Relaxed structures from a DFT study of the Cu vacancy at the top of the slip by 1/2[1-10] on (110) in Cu (Fm-3m)

They can include metastable forms and reference structures, such as a clean host or a free molecule. Learned potentials proposed many of the starting structures, and made any amorphous part.

A guest at one site (Cu135), relaxed in r2SCAN with the slip held:
135
Lattice="5.0568 -7.1514 0 5.0568 7.1514 0 0 -1.7878 21.5596" pbc="T T T"
Cu 3.793 -5.363 0.726
Cu 6.32 -5.363 0.726
Cu 1.263 -1.787 0.724
Cu 3.792 -1.788 0.725
Cu 6.322 -1.788 0.725
Cu 8.851 -1.787 0.724
Cu 3.792 1.787 0.725
Cu 6.321 1.787 0.725
Cu 5.057 -7.151 1.999
Cu 2.528 -3.575 1.994
Cu 5.057 -3.572 1.996
Cu 7.586 -3.575 1.994
Cu 2.528 0 1.993
Cu 5.057 -0.001 1.996
Cu 7.586 0 1.993
Cu 5.057 3.572 1.997
Cu 3.795 -5.36 3.265
Cu 6.318 -5.36 3.265
Cu 1.261 -1.791 3.265
Cu 3.791 -1.784 3.267
Cu 6.323 -1.784 3.267
Cu 8.852 -1.791 3.265
Cu 3.791 1.783 3.267
Cu 6.323 1.783 3.267
Cu 5.057 -7.15 4.544
Cu 2.528 -3.576 4.529
Cu 5.057 -3.559 4.538
Cu 7.586 -3.576 4.529
Cu 2.52 0 4.53
Cu 5.057 -0.001 4.537
Cu 7.594 0 4.53
Cu 5.057 3.56 4.538
Cu 3.806 -5.358 5.798
Cu 6.308 -5.358 5.798
Cu 1.25 -1.793 5.796
Cu 3.781 -1.766 5.814
Cu 6.332 -1.766 5.814
Cu 8.864 -1.793 5.796
Cu 3.783 1.765 5.814
Cu 6.331 1.765 5.814
Cu 2.528 -3.575 7.037
Cu 7.586 -3.575 7.037
Cu 5.057 -7.151 7.141
Cu 5.057 -3.489 7.069
Cu 2.504 0 7.07
Cu 5.057 -0.002 7.084
Cu 7.61 0 7.07
Cu 5.057 3.49 7.068
Cu 3.823 -5.284 8.292
Cu 6.29 -5.284 8.292
Cu 1.232 -1.866 8.289
Cu 8.882 -1.866 8.289
Cu 3.754 -1.727 8.436
Cu 6.359 -1.727 8.436
Cu 3.755 1.725 8.435
Cu 6.358 1.725 8.435
Cu 2.527 -3.575 9.523
Cu 7.587 -3.575 9.523
Cu 1.99 0 9.505
Cu 8.123 0 9.505
Cu 5.057 -3.594 9.578
Cu 5.057 0 9.57
Cu 5.057 3.594 9.577
Cu 5.057 -5.774 10.585
Cu 5.057 5.775 10.585
Cu 2.605 -1.726 10.937
Cu 7.508 -1.726 10.937
Cu 2.607 1.726 10.936
Cu 7.506 1.726 10.936
Cu 5.057 -1.791 11.023
Cu 5.057 1.79 11.022
Cu 3.803 -3.668 12.012
Cu 6.311 -3.668 12.012
Cu 3.803 3.667 12.013
Cu 6.31 3.667 12.013
Cu 1.307 0.001 12.156
Cu 3.822 0 12.192
Cu 6.292 0 12.192
Cu 8.806 0.001 12.156
Cu 5.057 -5.38 13.346
Cu 5.057 5.382 13.346
Cu 2.549 -1.816 13.411
Cu 5.057 -1.846 13.437
Cu 7.564 -1.816 13.411
Cu 2.55 1.816 13.411
Cu 5.057 1.845 13.438
Cu 7.564 1.816 13.411
Cu 3.796 3.604 14.65
Cu 6.317 3.604 14.65
Cu 3.796 -3.603 14.651
Cu 6.318 -3.603 14.651
Cu 1.274 0.001 14.662
Cu 3.802 -0.001 14.686
Cu 6.312 -0.001 14.686
Cu 8.84 0.001 14.662
Cu 5.057 -5.375 15.922
Cu 2.535 -1.793 15.937
Cu 5.057 -1.805 15.944
Cu 7.578 -1.793 15.937
Cu 2.536 1.793 15.936
Cu 5.057 1.803 15.944
Cu 7.577 1.793 15.936
Cu 5.057 5.376 15.922
Cu 3.792 -3.585 17.202
Cu 6.321 -3.585 17.202
Cu 1.268 0 17.201
Cu 3.795 0 17.208
Cu 6.319 0 17.208
Cu 8.846 0 17.201
Cu 3.794 3.584 17.2
Cu 6.32 3.584 17.2
Cu 5.057 -5.367 18.47
Cu 2.531 -1.788 18.474
Cu 5.057 -1.792 18.475
Cu 7.583 -1.788 18.474
Cu 2.532 1.788 18.475
Cu 5.057 1.791 18.476
Cu 7.582 1.788 18.475
Cu 5.057 5.368 18.471
Cu 3.792 -3.577 19.745
Cu 6.321 -3.577 19.745
Cu 1.266 0.001 19.743
Cu 3.794 -0.001 19.746
Cu 6.319 -0.001 19.746
Cu 8.848 0.001 19.743
Cu 3.793 3.578 19.743
Cu 6.321 3.578 19.743
Cu 5.057 -5.365 21.013
Cu 2.527 -1.788 21.014
Cu 5.057 -1.79 21.016
Cu 7.586 -1.788 21.014
Cu 2.529 1.788 21.014
Cu 5.057 1.788 21.016
Cu 7.584 1.788 21.014
Cu 5.057 5.366 21.014

A guest at one site (Cu135), relaxed in r2SCAN with the slip held:
135
Lattice="5.0568 -7.1514 0 5.0568 7.1514 0 0 -1.7878 21.5596" pbc="T T T"
Cu 3.791 -5.364 0.717
Cu 6.321 -5.364 0.72
Cu 1.264 -1.786 0.717
Cu 3.792 -1.788 0.719
Cu 6.321 -1.789 0.72
Cu 8.849 -1.788 0.719
Cu 3.794 1.788 0.717
Cu 6.321 1.788 0.718
Cu 5.056 -7.151 1.984
Cu 2.527 -3.574 1.982
Cu 5.055 -3.576 1.986
Cu 7.586 -3.576 1.986
Cu 2.53 0.001 1.984
Cu 5.058 -0.002 1.984
Cu 7.584 -0.002 1.984
Cu 5.058 3.577 1.982
Cu 3.79 -5.364 3.247
Cu 6.321 -5.363 3.248
Cu 1.264 -1.785 3.25
Cu 3.795 1.788 3.247
Cu 6.321 1.788 3.249
Cu 3.792 -1.788 3.253
Cu 6.321 -1.791 3.252
Cu 8.85 -1.788 3.253
Cu 5.059 -7.149 4.511
Cu 2.527 -3.573 4.51
Cu 5.059 -3.578 4.514
Cu 7.583 -3.578 4.514
Cu 2.526 0.002 4.511
Cu 5.058 -0.003 4.512
Cu 7.584 -0.003 4.512
Cu 5.058 3.578 4.51
Cu 3.799 -5.364 5.774
Cu 6.321 -5.364 5.797
Cu 1.264 -1.786 5.786
Cu 3.792 -1.787 5.784
Cu 6.321 -1.79 5.79
Cu 8.85 -1.787 5.784
Cu 3.787 1.788 5.774
Cu 6.321 1.787 5.778
Cu 5.065 -7.143 7.021
Cu 2.529 -3.574 7.028
Cu 5.065 -3.584 7.024
Cu 7.577 -3.584 7.024
Cu 2.52 0.008 7.021
Cu 5.056 -0.002 7.03
Cu 7.586 -0.002 7.03
Cu 5.056 3.577 7.028
Cu 3.796 -5.363 8.297
Cu 3.789 1.788 8.297
Cu 6.321 1.788 8.341
Cu 1.264 -1.778 8.352
Cu 3.793 -1.788 8.358
Cu 6.321 -1.798 8.357
Cu 8.849 -1.788 8.358
Cu 5.096 -7.067 9.442
Cu 5.095 -3.66 9.446
Cu 7.547 -3.66 9.446
Cu 2.489 0.084 9.442
Cu 2.547 -3.587 9.494
Cu 5.038 0.011 9.495
Cu 7.604 0.011 9.495
Cu 5.039 3.565 9.494
Cu 5.059 -1.834 10.926
Cu 7.583 -1.834 10.926
Cu 2.527 -1.741 10.924
Cu 5.059 5.41 10.924
Cu 5.035 -5.365 11.022
Cu 2.55 1.787 11.022
Cu 5.066 1.788 10.988
Cu 7.576 1.788 10.988
Cu 3.776 -3.559 12.126
Cu 6.321 -3.586 12.137
Cu 1.264 0.01 12.137
Cu 3.81 -0.017 12.127
Cu 6.321 -0.031 12.101
Cu 8.832 -0.017 12.127
Cu 3.81 3.592 12.126
Cu 6.321 3.607 12.098
Cu 2.527 -1.781 13.422
Cu 5.059 -1.795 13.424
Cu 7.583 -1.795 13.424
Cu 5.063 1.787 13.434
Cu 7.579 1.787 13.434
Cu 5.058 5.371 13.422
Cu 5.049 -5.363 13.46
Cu 2.537 1.788 13.46
Cu 3.789 -3.571 14.683
Cu 6.321 -3.575 14.689
Cu 1.264 -0.001 14.688
Cu 3.796 -0.004 14.683
Cu 6.321 -0.005 14.674
Cu 8.846 -0.004 14.683
Cu 3.796 3.58 14.683
Cu 6.321 3.581 14.671
Cu 2.528 -1.787 15.949
Cu 5.058 1.788 15.949
Cu 7.584 1.788 15.949
Cu 5.057 5.364 15.949
Cu 5.056 -5.363 15.963
Cu 5.057 -1.789 15.951
Cu 7.585 -1.789 15.951
Cu 2.529 1.788 15.963
Cu 3.792 -3.575 17.214
Cu 6.321 -3.574 17.219
Cu 1.264 -0.002 17.218
Cu 3.793 -0.001 17.214
Cu 6.321 0 17.211
Cu 8.849 -0.001 17.214
Cu 3.793 3.576 17.214
Cu 6.321 3.576 17.21
Cu 5.056 -5.364 18.485
Cu 2.529 -1.789 18.48
Cu 5.057 -1.787 18.481
Cu 7.585 -1.787 18.481
Cu 2.529 1.788 18.485
Cu 5.057 1.788 18.479
Cu 7.585 1.788 18.479
Cu 5.056 5.363 18.48
Cu 3.793 -3.576 19.747
Cu 6.321 -3.576 19.749
Cu 1.264 0 19.747
Cu 3.793 0 19.746
Cu 6.321 0 19.747
Cu 8.849 0 19.746
Cu 3.792 3.575 19.747
Cu 6.321 3.576 19.745
Cu 5.057 -5.364 21.015
Cu 2.529 -1.787 21.012
Cu 5.057 -1.789 21.012
Cu 7.585 -1.789 21.012
Cu 2.528 1.787 21.015
Cu 5.057 1.789 21.011
Cu 7.585 1.789 21.011
Cu 5.056 5.364 21.012

A guest at one site (Cu135), relaxed in r2SCAN with the slip held:
135
Lattice="5.0568 -7.1514 0 5.0568 7.1514 0 0 -1.7878 21.5596" pbc="T T T"
Cu 3.792 -5.364 0.728
Cu 6.321 -5.364 0.728
Cu 1.264 -1.787 0.726
Cu 3.792 -1.789 0.723
Cu 6.321 -1.789 0.723
Cu 8.849 -1.787 0.726
Cu 3.793 1.788 0.722
Cu 6.32 1.788 0.722
Cu 5.057 -7.151 1.993
Cu 2.527 -3.576 1.993
Cu 5.057 -3.576 1.992
Cu 7.586 -3.576 1.993
Cu 2.529 0 1.989
Cu 5.057 -0.001 1.986
Cu 7.585 0 1.989
Cu 5.057 3.576 1.991
Cu 3.797 -5.365 3.264
Cu 6.317 -5.365 3.264
Cu 1.26 -1.786 3.262
Cu 3.791 -1.786 3.256
Cu 6.322 -1.786 3.256
Cu 8.854 -1.786 3.262
Cu 3.792 1.785 3.255
Cu 6.321 1.785 3.255
Cu 5.057 -7.151 4.548
Cu 2.528 -3.575 4.516
Cu 5.057 -3.566 4.526
Cu 7.586 -3.575 4.516
Cu 2.513 0 4.521
Cu 5.057 -0.001 4.513
Cu 7.6 0 4.521
Cu 5.057 3.566 4.523
Cu 3.811 -5.37 5.791
Cu 6.303 -5.37 5.791
Cu 1.246 -1.781 5.788
Cu 3.781 -1.768 5.792
Cu 6.333 -1.768 5.792
Cu 8.868 -1.781 5.788
Cu 3.781 1.768 5.79
Cu 6.332 1.768 5.79
Cu 2.528 -3.576 7.019
Cu 7.586 -3.576 7.019
Cu 5.057 -3.546 7.03
Cu 2.468 0 7.034
Cu 5.057 0 7.042
Cu 7.645 0 7.034
Cu 5.057 3.546 7.026
Cu 3.785 -5.306 8.299
Cu 6.329 -5.306 8.299
Cu 1.272 -1.845 8.297
Cu 8.842 -1.845 8.297
Cu 3.786 -1.775 8.355
Cu 6.328 -1.775 8.355
Cu 3.786 1.774 8.353
Cu 6.327 1.774 8.353
Cu 5.057 -7.151 9.104
Cu 2.528 -3.576 9.516
Cu 5.057 -3.581 9.518
Cu 7.586 -3.576 9.516
Cu 2.442 0 9.472
Cu 5.057 0 9.512
Cu 7.672 0 9.472
Cu 5.057 3.582 9.514
Cu 5.057 -5.514 10.857
Cu 5.057 5.514 10.856
Cu 2.563 -1.766 10.978
Cu 5.057 -1.788 10.989
Cu 7.551 -1.766 10.978
Cu 2.563 1.765 10.979
Cu 5.057 1.789 10.987
Cu 7.551 1.765 10.979
Cu 3.804 -3.622 12.078
Cu 6.31 -3.622 12.078
Cu 3.804 3.622 12.078
Cu 6.31 3.622 12.078
Cu 1.292 0 12.169
Cu 3.807 0 12.156
Cu 6.306 0 12.156
Cu 8.821 0 12.169
Cu 5.057 -5.373 13.401
Cu 2.54 -1.805 13.437
Cu 5.057 -1.815 13.438
Cu 7.573 -1.805 13.437
Cu 2.54 1.805 13.438
Cu 5.057 1.815 13.436
Cu 7.573 1.805 13.438
Cu 5.057 5.373 13.4
Cu 3.795 -3.588 14.675
Cu 6.319 -3.588 14.675
Cu 1.269 0 14.688
Cu 3.797 0 14.686
Cu 6.316 0 14.686
Cu 8.845 0 14.688
Cu 3.795 3.588 14.674
Cu 6.318 3.588 14.674
Cu 5.057 -5.367 15.945
Cu 5.057 5.367 15.944
Cu 2.532 -1.79 15.953
Cu 5.057 -1.795 15.953
Cu 7.581 -1.79 15.953
Cu 2.532 1.79 15.953
Cu 5.057 1.795 15.952
Cu 7.581 1.79 15.953
Cu 3.793 -3.579 17.215
Cu 6.321 -3.579 17.215
Cu 1.266 0 17.217
Cu 3.794 0 17.216
Cu 6.319 0 17.216
Cu 8.848 0 17.217
Cu 3.793 3.579 17.214
Cu 6.321 3.579 17.214
Cu 5.057 -5.366 18.482
Cu 2.53 -1.788 18.482
Cu 5.057 -1.789 18.483
Cu 7.584 -1.788 18.482
Cu 2.53 1.788 18.483
Cu 5.057 1.79 18.483
Cu 7.584 1.788 18.483
Cu 5.057 5.365 18.482
Cu 3.793 -3.577 19.75
Cu 6.321 -3.577 19.75
Cu 3.794 0.001 19.75
Cu 6.32 0.001 19.75
Cu 1.265 0 19.752
Cu 8.849 0 19.752
Cu 3.792 3.577 19.751
Cu 6.321 3.577 19.751
Cu 5.057 -5.366 21.017
Cu 2.53 -1.788 21.015
Cu 5.057 -1.789 21.016
Cu 7.584 -1.788 21.015
Cu 2.529 1.788 21.017
Cu 5.057 1.79 21.017
Cu 7.585 1.788 21.017
Cu 5.057 5.365 21.018

A guest at one site (Cu135), relaxed in r2SCAN with the slip held:
135
Lattice="5.0568 -7.1514 0 5.0568 7.1514 0 0 -1.7878 21.5596" pbc="T T T"
Cu 3.823 -5.364 0.714
Cu 1.264 -1.784 0.713
Cu 3.793 -1.788 0.714
Cu 6.321 -1.792 0.716
Cu 8.849 -1.788 0.714
Cu 3.762 1.788 0.714
Cu 6.321 1.788 0.714
Cu 5.069 -7.135 1.961
Cu 2.534 -3.583 1.973
Cu 5.069 -3.592 1.963
Cu 7.573 -3.592 1.963
Cu 2.516 0.016 1.961
Cu 5.051 0.007 1.975
Cu 7.591 0.007 1.975
Cu 5.051 3.568 1.973
Cu 3.802 -5.363 3.233
Cu 6.321 -5.363 3.207
Cu 1.264 -1.785 3.229
Cu 3.793 -1.788 3.237
Cu 6.321 -1.79 3.231
Cu 8.849 -1.788 3.237
Cu 3.783 1.788 3.233
Cu 6.321 1.788 3.245
Cu 5.059 -7.147 4.489
Cu 2.528 -3.574 4.497
Cu 5.06 -3.58 4.49
Cu 7.582 -3.58 4.49
Cu 2.526 0.004 4.489
Cu 5.058 -0.002 4.498
Cu 7.584 -0.002 4.498
Cu 5.057 3.577 4.497
Cu 3.791 -5.364 5.766
Cu 6.321 -5.364 5.764
Cu 1.264 -1.784 5.763
Cu 3.793 -1.788 5.762
Cu 6.321 -1.791 5.765
Cu 8.849 -1.788 5.762
Cu 3.794 1.788 5.766
Cu 6.321 1.788 5.769
Cu 5.056 -7.151 7.01
Cu 2.528 -3.574 7.013
Cu 5.056 -3.577 7.011
Cu 7.586 -3.577 7.011
Cu 2.529 0.001 7.01
Cu 5.058 -0.001 7.014
Cu 7.584 -0.001 7.014
Cu 5.057 3.577 7.013
Cu 3.791 -5.364 8.325
Cu 6.321 -5.364 8.321
Cu 1.264 -1.786 8.322
Cu 3.793 -1.788 8.322
Cu 6.321 -1.79 8.323
Cu 8.849 -1.788 8.322
Cu 3.794 1.788 8.325
Cu 6.321 1.788 8.325
Cu 5.057 -7.151 9.48
Cu 2.528 -3.575 9.481
Cu 5.057 -3.576 9.48
Cu 7.585 -3.576 9.48
Cu 2.528 0.001 9.48
Cu 5.057 -0.001 9.482
Cu 7.585 -0.001 9.482
Cu 5.057 3.577 9.481
Cu 5.056 -5.364 10.975
Cu 2.529 -1.787 10.975
Cu 5.057 -1.789 10.975
Cu 7.585 -1.789 10.975
Cu 2.529 1.788 10.975
Cu 5.057 1.788 10.975
Cu 7.585 1.788 10.975
Cu 5.056 5.364 10.975
Cu 3.793 -3.576 12.133
Cu 6.321 -3.577 12.133
Cu 1.264 0.001 12.132
Cu 3.793 0 12.132
Cu 6.321 0 12.134
Cu 8.849 0 12.132
Cu 3.792 3.575 12.133
Cu 6.321 3.576 12.133
Cu 5.057 -5.364 13.445
Cu 2.529 -1.787 13.445
Cu 5.057 -1.789 13.444
Cu 7.585 -1.789 13.444
Cu 2.528 1.788 13.445
Cu 5.057 1.789 13.443
Cu 7.585 1.789 13.443
Cu 5.057 5.364 13.445
Cu 3.792 -3.576 14.693
Cu 6.321 -3.577 14.693
Cu 1.264 0 14.693
Cu 3.794 0 14.691
Cu 6.321 0 14.691
Cu 8.848 0 14.691
Cu 3.793 3.576 14.693
Cu 6.321 3.578 14.692
Cu 5.056 -5.364 15.965
Cu 2.529 -1.787 15.965
Cu 5.057 -1.789 15.962
Cu 7.585 -1.789 15.962
Cu 2.529 1.787 15.965
Cu 5.058 1.789 15.961
Cu 7.584 1.789 15.961
Cu 5.056 5.365 15.965
Cu 3.792 -3.576 17.227
Cu 6.321 -3.579 17.226
Cu 1.264 0 17.225
Cu 3.794 0 17.223
Cu 6.321 0 17.22
Cu 8.848 0 17.223
Cu 3.793 3.576 17.227
Cu 6.321 3.579 17.225
Cu 5.059 -5.368 18.497
Cu 2.525 -1.783 18.495
Cu 5.057 -1.789 18.488
Cu 7.585 -1.789 18.488
Cu 2.526 1.783 18.497
Cu 5.058 1.789 18.487
Cu 7.584 1.789 18.487
Cu 5.06 5.368 18.495
Cu 6.321 -0.001 19.745
Cu 3.792 -3.575 19.753
Cu 6.321 -3.578 19.761
Cu 1.264 -0.001 19.782
Cu 3.783 0 19.756
Cu 8.859 0 19.756
Cu 3.793 3.576 19.753
Cu 6.321 3.578 19.758
Cu 5.069 -5.38 21.028
Cu 2.516 -1.772 21.026
Cu 5.051 -1.78 21.015
Cu 7.591 -1.78 21.015
Cu 2.516 1.772 21.028
Cu 5.051 1.78 21.014
Cu 7.591 1.78 21.014
Cu 5.069 5.38 21.026

A guest at one site (Cu135), relaxed in r2SCAN with the slip held:
135
Lattice="5.0568 -7.1514 0 5.0568 7.1514 0 0 -1.7878 21.5596" pbc="T T T"
Cu 3.805 -5.347 0.697
Cu 6.308 -5.347 0.697
Cu 1.27 -1.795 0.709
Cu 3.805 -1.804 0.698
Cu 6.308 -1.804 0.698
Cu 8.844 -1.795 0.709
Cu 3.787 1.796 0.71
Cu 6.327 1.796 0.71
Cu 5.057 -3.575 1.943
Cu 5.057 -7.149 1.964
Cu 2.538 -3.576 1.968
Cu 7.576 -3.576 1.968
Cu 2.529 -0.001 1.972
Cu 5.057 -0.002 1.966
Cu 7.585 -0.001 1.972
Cu 5.057 3.576 1.979
Cu 3.795 -5.359 3.228
Cu 6.319 -5.359 3.228
Cu 1.264 -1.786 3.237
Cu 3.795 -1.792 3.229
Cu 6.318 -1.792 3.229
Cu 8.85 -1.786 3.237
Cu 3.793 1.786 3.238
Cu 6.32 1.786 3.238
Cu 5.057 -7.148 4.494
Cu 2.527 -3.576 4.497
Cu 5.057 -3.576 4.495
Cu 7.587 -3.576 4.497
Cu 2.529 0 4.494
Cu 5.057 -0.003 4.496
Cu 7.585 0 4.494
Cu 5.057 3.576 4.5
Cu 3.791 -5.363 5.763
Cu 6.322 -5.363 5.763
Cu 1.264 -1.787 5.767
Cu 3.792 -1.789 5.764
Cu 6.322 -1.789 5.764
Cu 8.85 -1.787 5.767
Cu 3.793 1.787 5.768
Cu 6.32 1.787 5.768
Cu 5.057 -7.15 7.013
Cu 2.527 -3.576 7.016
Cu 5.057 -3.576 7.013
Cu 7.586 -3.576 7.016
Cu 2.529 0 7.014
Cu 5.057 -0.002 7.014
Cu 7.585 0 7.014
Cu 5.057 3.576 7.015
Cu 3.792 -5.363 8.323
Cu 6.321 -5.363 8.323
Cu 1.264 -1.787 8.325
Cu 3.792 -1.788 8.324
Cu 6.321 -1.788 8.324
Cu 8.85 -1.787 8.325
Cu 3.793 1.787 8.326
Cu 6.321 1.787 8.326
Cu 5.057 -7.15 9.483
Cu 2.529 -3.576 9.484
Cu 5.057 -3.576 9.483
Cu 7.585 -3.576 9.484
Cu 2.528 0 9.483
Cu 5.057 -0.001 9.483
Cu 7.586 0 9.483
Cu 5.057 3.576 9.483
Cu 5.057 -5.363 10.977
Cu 2.529 -1.788 10.977
Cu 5.057 -1.789 10.977
Cu 7.585 -1.788 10.977
Cu 2.528 1.788 10.976
Cu 5.057 1.788 10.977
Cu 7.585 1.788 10.976
Cu 5.057 5.364 10.977
Cu 3.792 -3.576 12.137
Cu 6.321 -3.576 12.137
Cu 1.265 0.001 12.137
Cu 3.793 -0.001 12.135
Cu 6.321 -0.001 12.135
Cu 8.849 0.001 12.137
Cu 3.793 3.576 12.134
Cu 6.321 3.576 12.134
Cu 5.057 -5.363 13.447
Cu 2.528 -1.788 13.447
Cu 5.057 -1.789 13.447
Cu 7.585 -1.788 13.447
Cu 2.53 1.788 13.444
Cu 5.057 1.787 13.445
Cu 7.584 1.788 13.444
Cu 5.057 5.365 13.446
Cu 3.791 -3.576 14.697
Cu 6.322 -3.576 14.697
Cu 1.265 0.001 14.696
Cu 3.793 -0.001 14.693
Cu 6.32 -0.001 14.693
Cu 8.848 0.001 14.696
Cu 3.793 3.577 14.692
Cu 6.32 3.577 14.692
Cu 5.057 -5.363 15.965
Cu 2.528 -1.788 15.966
Cu 5.057 -1.791 15.966
Cu 7.586 -1.788 15.966
Cu 2.53 1.788 15.963
Cu 5.057 1.788 15.96
Cu 7.583 1.788 15.963
Cu 5.057 5.367 15.964
Cu 3.795 -3.58 17.232
Cu 6.319 -3.58 17.232
Cu 1.261 0.004 17.231
Cu 3.793 -0.002 17.223
Cu 6.321 -0.002 17.223
Cu 8.852 0.004 17.231
Cu 3.793 3.577 17.222
Cu 6.32 3.577 17.222
Cu 5.057 -5.364 18.517
Cu 2.528 -1.787 18.489
Cu 5.057 -1.79 18.497
Cu 7.586 -1.787 18.489
Cu 2.519 1.788 18.492
Cu 5.057 1.787 18.481
Cu 7.595 1.788 18.492
Cu 5.057 5.366 18.494
Cu 3.787 3.568 19.75
Cu 6.327 3.568 19.75
Cu 3.805 -3.592 19.764
Cu 6.308 -3.592 19.764
Cu 1.252 0.017 19.762
Cu 3.787 0.008 19.751
Cu 6.326 0.008 19.751
Cu 8.862 0.017 19.762
Cu 2.528 -1.788 21.01
Cu 5.057 -1.791 21.012
Cu 7.585 -1.788 21.01
Cu 2.498 1.788 21.01
Cu 5.057 1.788 21.01
Cu 7.616 1.788 21.01
Cu 5.057 5.367 21.008
